Relaxed structures: amorphous B58Si42 at 2.279 g/cm³

A learned potential made each cell by melting and quenching, and DFT then relaxed it at 0 K.

A cell of the glass, at a fixed density (B58Si42), relaxed in r2SCAN+rVV10:
100
Lattice="10.9594 0 0 0 10.9594 0 0 0 10.9594" pbc="T T T"
Si 10.438 5.995 0
Si 6.294 1.293 0.263
Si 7.627 3.349 0.297
B 7.166 7.012 0.43
B 6.245 8.587 0.424
B 1.782 2.865 0.598
B 2.808 6.132 0.903
B 8.981 7.089 0.873
B 6.935 10.297 0.952
B 2.281 4.43 1.06
Si 0.024 3.872 1.181
B 1.092 5.682 1.331
Si 0.594 9.188 1.266
B 0.72 0.276 1.386
B 2.034 1.433 1.572
B 9.581 8.694 1.554
Si 9.72 0.852 1.672
B 8.608 10.146 1.677
B 7.831 6.369 1.985
B 1.738 7.129 1.966
B 6.186 7.46 2.004
B 5.828 9.406 1.976
Si 5.208 1.981 2.313
Si 4.467 6.22 2.257
Si 7.661 4.38 2.434
B 9.2 7.301 2.584
Si 2.481 3.256 2.692
B 7.206 10.23 2.712
B 3.217 1.329 2.881
Si 4.37 10.587 2.878
Si 5.39 4.202 3.11
B 10.518 3.36 3.22
Si 10.949 6.448 3.2
B 8.589 9.026 3.166
Si 1.328 0.444 3.301
B 1.46 7.834 3.431
B 9.579 1.95 3.483
B 7.649 7.367 3.481
B 6.617 8.714 3.496
Si 6.777 0.885 3.903
B 8.785 3.523 3.901
B 0.998 3.459 4.093
Si 3.257 6.98 4.15
B 0.257 1.806 4.304
B 10.767 4.792 4.367
Si 1.138 9.456 4.533
B 8.29 1.962 4.651
Si 9.727 9.799 4.743
B 4.332 10.013 4.748
B 9.761 0.925 5.002
B 5.744 8.964 5.003
Si 3.152 1.885 5.106
Si 4.617 3.722 5.331
B 9.018 4.779 5.339
Si 7.726 6.386 5.349
B 4.099 8.357 5.314
B 1.297 2.567 5.576
B 1.115 4.323 5.596
B 2.926 9.668 5.742
Si 5.809 0.015 5.849
Si 2.864 5.28 5.824
B 8.086 3.337 5.879
B 3.794 0.223 5.958
B 0.158 1.393 6.135
B 10.571 4.973 6.143
Si 9.139 8.12 6.332
B 5.334 7.967 6.474
B 6.527 9.254 6.659
Si 9.229 1.861 6.874
B 0.305 3.366 6.924
B 9.348 4.005 6.949
B 6.18 6.451 6.988
B 3.517 8.6 6.968
Si 1.037 10.629 7.014
Si 6.196 3.396 7.085
B 3.057 10.354 7.297
Si 0.053 6.71 7.397
B 7.797 7.007 7.545
Si 2.413 7.062 7.603
B 7.829 8.824 7.731
B 6.281 8.006 7.936
B 5.716 5.127 8.133
Si 3.496 5.011 8.352
Si 10.72 9.17 8.45
Si 8.784 5.408 8.479
Si 6.043 1.277 8.727
Si 8.42 0.671 8.827
Si 0.967 3.923 8.8
B 8.79 9.598 8.954
Si 4.207 10.615 8.989
B 10.791 5.634 9.109
Si 5.171 8.492 9.644
Si 6.88 5.306 9.944
B 2.493 0.017 10.022
Si 3.171 7.158 10.033
Si 1.598 9.059 10.046
B 0.529 2.611 10.348
Si 9.49 2.028 10.556
Si 8.268 8.97 10.827
B 1.562 1.167 10.901

A cell of the glass, at a fixed density (B58Si42), relaxed in r2SCAN+rVV10:
100
Lattice="10.9594 0 0 0 10.9594 0 0 0 10.9594" pbc="T T T"
B 4.657 2.581 0.08
Si 1.658 6.543 0.181
B 6.036 8.456 0.234
B 10.955 2.799 0.328
B 5.717 10.342 0.275
B 7.294 9.612 0.541
B 5.819 4.86 0.771
Si 2.044 8.857 0.757
B 1.255 1.624 0.939
Si 7.718 1.965 0.863
B 1.659 3.424 0.857
Si 9.096 7.419 0.974
B 10.61 4.377 1.111
B 5.985 3.075 1.221
B 6.884 0.16 1.445
B 10.522 1.442 1.389
B 9.523 2.874 1.355
Si 4.272 9.186 1.391
B 7.18 7.992 1.491
B 4.572 1.866 1.642
B 1.354 5.08 1.747
B 5.1 0.233 1.796
B 5.058 5.811 1.84
B 5.5 7.448 1.885
B 2.215 2.243 2.202
B 6.159 4.412 2.37
B 2.388 3.889 2.505
B 0.775 1.327 2.666
B 9.575 3.99 2.679
Si 7.759 9.664 2.728
B 10.872 5.187 2.755
B 5.428 2.861 2.887
Si 1.179 8.433 2.949
B 10.145 2.314 2.974
B 3.704 2.658 2.971
Si 10.168 7.038 3.041
B 6.237 0.054 3.127
B 6.618 7.953 3.214
Si 4.312 4.67 3.323
B 4.837 8.429 3.326
B 4.676 10.255 3.298
Si 7.825 4.659 3.454
B 1.33 4.66 3.639
Si 0.505 10.517 3.592
B 1.317 2.795 3.678
B 10.768 3.808 3.929
B 6.091 9.483 3.988
Si 6.545 1.721 4.194
Si 8.082 6.848 4.246
Si 8.908 1.555 4.334
Si 9.369 10.122 4.414
B 3.188 2.264 4.547
Si 3.181 7.849 4.6
Si 3.494 0.232 4.714
Si 2.316 5.594 5.241
B 1.78 2.454 5.394
B 4.232 4.653 5.367
Si 1.721 9.833 5.416
Si 10.065 3.494 5.818
Si 7.543 5.167 5.912
B 3.211 3.307 5.995
Si 6.439 9.551 5.956
B 9.846 1.47 6.169
B 0.553 2.007 6.427
B 5.543 5.094 6.379
Si 6.577 1.053 6.466
Si 8.68 9.436 6.633
Si 4.534 8.348 6.692
Si 4.292 10.676 6.841
B 1.831 3.23 7.141
B 8.985 4.36 7.247
Si 0.623 0.121 7.279
B 8.436 1.447 7.28
B 9.505 0.134 7.452
Si 1.365 5.304 7.463
B 3.766 2.785 7.6
B 5.073 1.553 7.677
Si 5.541 3.746 7.827
Si 4.881 6.417 8.007
B 0.94 2.079 8.157
B 3.637 1.093 8.317
B 8.514 2.905 8.313
Si 10.031 5.776 8.294
Si 8.736 7.886 8.44
B 2.508 2.389 8.725
B 2.042 0.686 8.758
B 8.852 1.206 8.964
B 7.05 3.501 9.158
Si 2.927 5.667 9.262
Si 10.405 2.495 9.373
Si 6.551 7.374 9.416
B 7.418 1.736 9.729
Si 5.385 0.936 9.847
Si 6.931 5.199 10.162
Si 3.027 3.523 10.295
Si 8.966 9.244 10.434
B 6.301 2.689 10.496
Si 1.519 0.032 10.606
Si 10.174 0.201 10.683
Si 10.319 5.821 10.681

A cell of the glass, at a fixed density (B58Si42), relaxed in r2SCAN+rVV10:
100
Lattice="10.9594 0 0 0 10.9594 0 0 0 10.9594" pbc="T T T"
B 0.893 10.617 0.248
B 5.82 5.272 0.38
B 10.341 0.432 0.619
B 2.273 0.768 0.578
Si 0.615 8.621 0.588
B 7.36 4.31 0.691
Si 2.007 2.692 0.972
B 5.974 7.031 0.964
Si 4.265 0.639 1.069
Si 8.499 10.73 1.109
B 8.54 5.52 1.506
Si 10.569 5.524 1.607
B 7.741 7.176 1.713
B 0.954 0.358 1.848
B 5.928 4.172 1.828
Si 9.229 8.58 1.782
B 5.101 5.85 1.91
Si 3.02 6.085 1.871
Si 4.053 9.426 1.959
Si 10.536 2.911 2.167
B 1.752 7.759 2.191
B 0.006 7.428 2.319
Si 5.287 2.242 2.479
B 7.593 4.378 2.505
Si 7.303 0.992 2.731
B 6.277 7.005 2.718
B 1.456 3.116 2.862
Si 1.907 9.712 2.903
B 7.782 6.063 3.081
B 1.013 1.51 3.17
B 0.407 4.533 3.212
B 6.204 5.271 3.234
B 2.054 4.783 3.262
Si 8.559 2.809 3.431
B 10.133 8.041 3.667
Si 5.472 8.639 3.712
B 0.99 7.928 3.795
B 3.319 5.103 4.147
Si 6.927 10.446 4.442
Si 9.064 6.534 4.624
Si 5.125 4.698 4.847
Si 8.828 9.143 4.768
Si 4.916 2.356 4.963
Si 2.111 6.593 5.046
Si 1.008 0.969 5.125
Si 10.512 4.642 5.083
B 9.294 3.087 5.308
Si 1.109 9.492 5.341
Si 4.209 7.869 5.544
Si 6.7 1.183 6.133
B 8.366 7.744 6.19
Si 2.883 1.972 6.252
B 8.276 2.406 6.407
Si 10.383 1.865 6.717
Si 10.077 9.334 6.744
B 0.566 4.739 6.855
Si 5.026 5.913 6.947
B 1.774 6.028 7.016
Si 2.72 8.911 7.012
B 2.038 3.659 7.328
Si 6.702 8.006 7.357
Si 9.438 7.299 7.834
Si 3.159 0.118 7.885
B 0.413 3.241 7.851
B 0.124 6.155 7.932
B 6.384 0.558 7.984
Si 8.259 3.731 8.029
B 6.363 4.606 8.124
B 3.32 5.802 8.095
B 10.25 4.533 8.204
B 2.39 7.249 8.216
B 6.242 9.773 8.202
Si 9.627 0.144 8.27
B 6.511 6.239 8.537
B 3.109 4.189 8.837
B 7.755 10.674 8.804
B 4.94 10.842 8.779
Si 4.951 3.373 8.851
B 1.77 3.042 8.963
B 5.51 1.474 9.143
B 7.873 7.418 9.168
B 7.279 9.113 9.427
B 10.898 5.427 9.471
Si 1.789 1.005 9.557
B 7.06 1.089 9.742
B 0.276 3.734 9.681
B 5.737 5.184 9.667
B 3.259 6.803 9.74
B 10.816 0.505 9.939
Si 1.172 7.027 9.92
B 5.643 9.607 9.912
Si 7.966 2.827 10.281
B 5.513 0.345 10.448
B 2.053 4.01 10.389
B 7.195 10.467 10.528
Si 10.173 2.421 10.784
Si 7.543 6.355 10.829
Si 4.626 8.164 10.847
B 0.758 5.223 10.9
B 2.476 5.672 10.895

A cell of the glass, at a fixed density (B58Si42), relaxed in r2SCAN+rVV10:
100
Lattice="10.9594 0 0 0 10.9594 0 0 0 10.9594" pbc="T T T"
B 7.201 9.463 0.13
Si 5.461 1.404 0.163
Si 0.679 10.748 0.248
Si 3.085 0.696 0.333
B 2.998 5.083 0.322
Si 6.405 6.062 0.599
Si 1.016 5.361 0.765
Si 4.18 6.292 1.437
B 3.19 8.463 1.459
Si 1.114 8.905 1.63
Si 6.664 2.697 1.784
Si 8.816 1.813 1.941
Si 7.172 9.15 2.11
Si 2.972 0.613 2.684
Si 7.135 6.435 2.742
B 4.339 8.122 2.658
B 3.399 9.508 2.791
Si 7.479 0.268 3.056
Si 0.237 5.174 3.11
Si 10.296 2.914 3.322
B 5.89 7.874 3.325
Si 4.383 4.826 3.462
Si 9.076 8.97 3.526
B 5.951 3.438 3.556
Si 9.29 6.555 3.602
Si 0.259 9.787 3.625
Si 0.884 1.152 3.705
Si 3.999 2.464 3.747
B 6.372 0.406 4.72
B 5.732 2.048 4.701
Si 3.881 8.686 4.734
B 8.097 0.502 5.101
B 6.869 3.372 5.104
B 3.621 5.71 5.11
B 5.808 8.189 5.054
Si 8.822 2.723 5.152
Si 1.531 5.741 5.251
B 5.626 9.944 5.393
B 8.898 10.063 5.418
B 0.71 9.131 5.479
B 7.095 1.686 5.774
B 4.747 6.923 5.77
Si 1.732 1.626 5.86
Si 9.102 6.853 5.888
B 2.339 9.053 6.012
B 1.263 7.597 6.126
Si 7.513 8.637 6.147
Si 4.092 1.966 6.206
B 10.611 8.085 6.441
B 10.25 9.783 6.405
B 1.569 10.618 6.513
B 0.322 4.656 6.626
B 4.639 5.427 6.652
B 9.752 3.442 6.787
Si 6.496 4.439 6.809
B 0.665 2.99 7.084
B 9.645 5.316 7.06
Si 4.693 10.638 7.094
B 4.55 3.679 7.25
B 2.9 9.827 7.437
Si 10.892 0.184 7.725
B 2.4 8.082 7.69
Si 7.254 1.591 7.803
B 0.685 7.305 7.77
B 8.398 4.443 7.857
Si 4.233 7.172 7.85
B 10.391 2.104 7.955
B 0.11 5.73 8.026
B 1.254 4.371 8.101
B 7.192 9.01 8.099
B 8.809 2.77 8.265
B 5.733 2.903 8.345
Si 3.2 4.96 8.375
Si 10.234 8.887 8.382
B 1.932 10.907 8.356
B 5.843 10.045 8.648
B 5.705 8.269 8.737
B 7.423 10.754 8.718
B 4.033 3.134 8.846
B 9.429 5.629 8.846
B 0.746 2.814 8.897
B 2.406 9.356 9.068
B 1.065 8.227 9.195
Si 2.433 1.769 9.269
B 8.44 9.251 9.293
B 0.815 10.01 9.362
B 8.748 3.986 9.547
B 9.963 2.538 9.595
B 9.199 7.059 9.83
Si 10.885 4.448 9.888
B 5.272 3.073 10.016
Si 7.214 7.671 9.987
B 5.592 9.243 10.223
B 6.439 10.796 10.23
B 3.87 4.148 10.263
B 8.217 10.641 10.275
Si 7.003 3.992 10.702
Si 3.64 9.38 10.684
Si 9.614 1.008 10.923
Si 0.156 7.424 10.874

A cell of the glass, at a fixed density (B58Si42), relaxed in r2SCAN+rVV10:
100
Lattice="10.9594 0 0 0 10.9594 0 0 0 10.9594" pbc="T T T"
B 8.399 8.778 0.097
B 0.008 7.275 0.188
B 7.442 1.599 0.399
Si 0.343 1.622 0.458
B 5.711 2.037 0.455
B 1.764 3.077 0.507
Si 3.375 0.148 0.606
B 10.207 8.917 0.687
B 9.277 7.378 0.765
B 0.005 3.575 0.933
Si 6.751 9.619 0.991
Si 1.622 6.456 1.184
B 2.12 1.489 1.407
Si 5.029 7.789 1.533
B 1.444 4.384 1.675
Si 4.762 3.135 1.931
B 2.716 3.057 2.019
B 6.325 6.239 1.967
Si 8.384 1.798 2.145
B 10.309 2.308 2.097
B 0.58 0.985 2.355
Si 8.242 6.813 2.443
Si 10.829 9.984 2.438
B 10.954 3.869 2.668
Si 4.558 10.572 2.717
B 5.918 4.881 2.852
B 1.511 7.329 2.992
B 7.36 9.837 2.982
B 1.993 1.823 3.149
B 1.561 9.034 3.107
B 1.64 3.593 3.345
Si 7.567 3.705 3.304
B 4.355 8.596 3.398
Si 9.579 5.086 3.537
B 7.931 0.408 3.566
B 0.349 2.324 3.562
B 9.058 9.92 3.609
B 8.05 8.431 3.685
B 3.005 9.72 3.689
B 2.791 8.055 3.807
B 5.604 3.647 3.913
B 6.217 10.862 3.976
Si 10.952 6.869 4.24
Si 6.07 8.772 4.514
Si 2.86 0.622 4.582
B 2.028 6.644 4.573
Si 2.512 4.694 4.83
B 6.829 2.739 4.909
B 4.504 4.55 4.864
B 7.096 1.087 4.969
Si 9.451 8.35 5.158
Si 9.069 0.292 5.321
Si 10.751 1.927 5.485
B 5.314 3.192 5.577
B 6.01 10.904 5.773
Si 9.229 4.663 5.906
Si 4.483 1.399 6.189
Si 1.218 0.177 6.3
Si 1.514 7.505 6.272
B 7.51 0.252 6.542
Si 6.358 7.34 6.511
Si 5.146 5.275 6.649
B 10.637 3.497 6.755
Si 7.097 3.719 6.782
Si 8.617 6.736 6.827
Si 10.924 9.213 6.763
Si 1.588 4.249 7.04
B 6.188 10.691 7.529
B 7.395 0.857 8.132
B 3.761 5.138 8.125
B 7.746 2.558 8.314
Si 1.628 6.348 8.266
Si 6.396 8.797 8.401
Si 2.005 0.041 8.526
Si 3.736 1.608 8.512
Si 9.79 2.919 8.467
B 2.995 3.542 8.455
B 10.206 8.636 8.633
B 9.244 7.14 8.753
B 5.966 0.428 9.11
B 8.311 8.584 9.233
Si 10.873 0.958 9.288
B 0.004 7.182 9.355
B 3.29 6.192 9.542
B 7.596 0.986 9.743
B 3.71 4.552 9.693
Si 9.587 10.097 9.943
B 2.446 3.467 10.021
Si 4.971 7.61 9.966
Si 7.562 3.264 10.207
B 0.29 8.737 10.186
B 4.74 1.05 10.286
B 9.747 6.28 10.287
B 8.24 7.156 10.267
Si 2.263 9.316 10.305
Si 9.735 4.281 10.447
B 6.297 0.41 10.846
Si 5.326 4.121 10.752
B 3.146 7.449 10.822
Si 6.555 6.182 10.908

A cell of the glass, at a fixed density (B58Si42), relaxed in r2SCAN+rVV10:
100
Lattice="10.9594 0 0 0 10.9594 0 0 0 10.9594" pbc="T T T"
Si 8.523 7.739 0.11
B 5.094 7.159 0.324
Si 7.044 2.197 0.515
B 10.753 2.493 0.739
B 5.129 5.383 0.706
B 9.126 1.987 0.856
Si 6.897 4.471 0.889
B 9.744 3.809 1.003
B 4.251 0.264 1.439
B 1.575 6.939 1.373
Si 3.461 8.047 1.375
B 5.849 10.256 1.427
B 1.967 5.168 1.525
B 5.834 1.105 1.692
B 3.742 4.888 1.864
B 4.66 6.392 2.005
Si 0.969 3.412 2.216
Si 10.837 10.166 2.208
Si 8.957 7.064 2.255
B 4.353 9.653 2.284
Si 8.685 4.771 2.375
B 2.925 6.347 2.428
Si 0.135 7.815 2.538
Si 8.931 0.758 2.581
B 6.923 0.135 2.725
B 4.331 1.518 2.706
Si 3.327 3.26 3.05
B 3.439 0.019 3.087
B 6.06 9.565 3.085
B 5.898 1.416 3.456
Si 5.764 6.579 3.644
Si 1.45 0.083 3.702
Si 7.418 8.154 3.734
B 10.88 3.176 3.972
B 9.306 4.009 4.116
B 4.52 9.823 4.067
B 4.504 0.691 4.305
B 9.466 1.9 4.277
Si 2.641 6.775 4.338
B 6.074 10.825 4.342
B 0.302 1.538 4.719
Si 6.359 2.984 4.716
Si 0.356 6.748 4.687
B 10.63 4.781 4.986
B 3.766 8.557 5.074
B 8.292 3.097 5.174
B 3.052 3.68 5.171
B 4.442 6.822 5.245
Si 1.915 9.444 5.431
Si 5.908 5.181 5.497
B 3.454 5.292 5.621
B 10.032 0.66 5.728
Si 1.133 3.264 5.667
B 9.064 4.633 5.744
B 8.037 8.262 5.686
Si 4.31 2.142 5.77
B 8.531 1.603 5.945
Si 6.991 0.162 6.148
B 0.289 8.158 6.1
Si 9.7 9.584 6.203
Si 7.906 6.318 6.273
B 0.414 1.405 6.566
B 10.462 4.457 6.788
B 4.457 5.927 6.829
B 8.945 3.237 6.92
Si 4.67 8.082 6.888
B 7.811 9.494 7.029
B 6.755 8.108 7.056
B 9.739 1.553 7.239
Si 1.672 10.921 7.285
B 10.849 2.899 7.425
B 0.665 9.137 7.396
B 0.889 7.431 7.629
Si 5.343 1.01 7.655
Si 2.76 6.642 7.793
Si 10.479 6.027 8.17
B 7.163 6.855 8.169
Si 7.546 3.709 8.387
Si 5.742 5.485 8.424
B 8.895 9.693 8.447
B 7.529 8.507 8.713
Si 3.566 10.825 8.663
Si 9.123 0.674 8.953
B 8.664 6.842 8.993
Si 6.96 1.66 9.231
Si 0.305 2.746 9.38
B 9.428 8.376 9.425
Si 0.549 8.652 9.561
B 2.808 6.136 9.73
Si 8.382 5.111 10.106
B 4.561 5.908 10.092
Si 10.807 4.809 10.316
B 3.695 7.428 10.362
B 10.417 1.285 10.496
B 1.948 7.476 10.585
Si 2.978 0.268 10.81
Si 3.17 4.292 10.809
Si 6.449 8.749 10.794
B 1.452 5.835 10.927
Si 0.672 10.657 10.951
